Relaxed point defects in Sr2NbO4Cl (Pbcm)

Each is one defect in a periodic cell, named by the atoms that it adds and removes. Nearby atoms may have rearranged, and its site needn't be the most stable one. Unless it was free, the lattice is the bulk crystal's, which may come from another functional.

F in place of one O atom (Cl8FNb8O31Sr16, charge -1), relaxed in r2SCAN:
64
Lattice="6.7581 -7.5744 0 -6.7581 -7.5744 0 0 0 -11.7877" pbc="T T T"
Nb 2.608 -9.485 -11.754
Sr 0.814 -5.681 -11.774
Nb 4.222 -5.683 -11.768
Sr -0.74 -1.907 -11.754
O 1.473 -10.932 -11.46
O 1.468 -3.316 -11.464
O -1.411 -7.123 -11.441
O 5.349 -7.123 -11.4
O -3.025 -9.376 -10.344
O 3.734 -9.394 -10.266
O -3.668 -5.588 -10.322
O 3.101 -5.56 -10.283
Cl -0.174 -5.08 -9.001
Cl -0.238 -12.77 -8.878
Cl 0.28 -9.037 -8.932
Sr -2.359 -7.438 -8.88
Cl 0.234 -1.344 -8.852
Sr 2.439 -11.311 -8.769
Sr 4.361 -7.443 -8.812
Sr 2.415 -3.58 -8.819
O -3.047 -9.351 -7.392
O 3.68 -9.395 -7.362
O 3.049 -5.536 -7.372
O -3.85 -5.843 -7.297
O -1.213 -6.989 -6.661
O 1.388 -3.202 -6.363
O 1.377 -10.884 -6.333
O 5.271 -7.139 -6.276
Sr 0.743 -13.292 -5.939
Nb 2.526 -9.483 -5.894
Sr -0.843 -9.381 -5.942
Nb -4.22 -9.34 -5.896
Nb -2.542 -5.898 -5.929
Nb 4.179 -5.673 -5.893
Sr 0.767 -5.608 -5.88
Sr -0.82 -1.987 -5.822
O -1.421 -11.831 -5.533
O 1.429 -8.018 -5.533
O -5.519 -8.079 -5.332
O -1.451 -4.479 -5.211
O -3.169 -9.698 -4.418
O 3.654 -9.594 -4.401
O 3.073 -5.785 -4.392
F -4.031 -5.332 -4.419
Sr -2.373 -11.536 -2.957
Cl 0.206 -9.934 -2.978
Sr -4.324 -7.688 -3.035
Sr -2.376 -3.937 -2.95
Cl -0.225 -13.735 -2.896
Sr 2.417 -7.737 -2.933
Cl -0.107 -6.2 -2.809
Cl 0.205 -2.383 -2.85
O -3.028 -9.57 -1.535
O 3.718 -9.562 -1.464
O -3.638 -5.804 -1.541
O 3.105 -5.807 -1.469
O -1.405 -11.823 -0.36
O -5.279 -8.022 -0.375
O -1.426 -4.248 -0.372
O 1.472 -8.05 -0.324
Sr 0.796 -13.269 -0.008
Nb -4.148 -9.466 -0.044
Sr -0.735 -9.47 -0.034
Nb -2.542 -5.693 -0.026
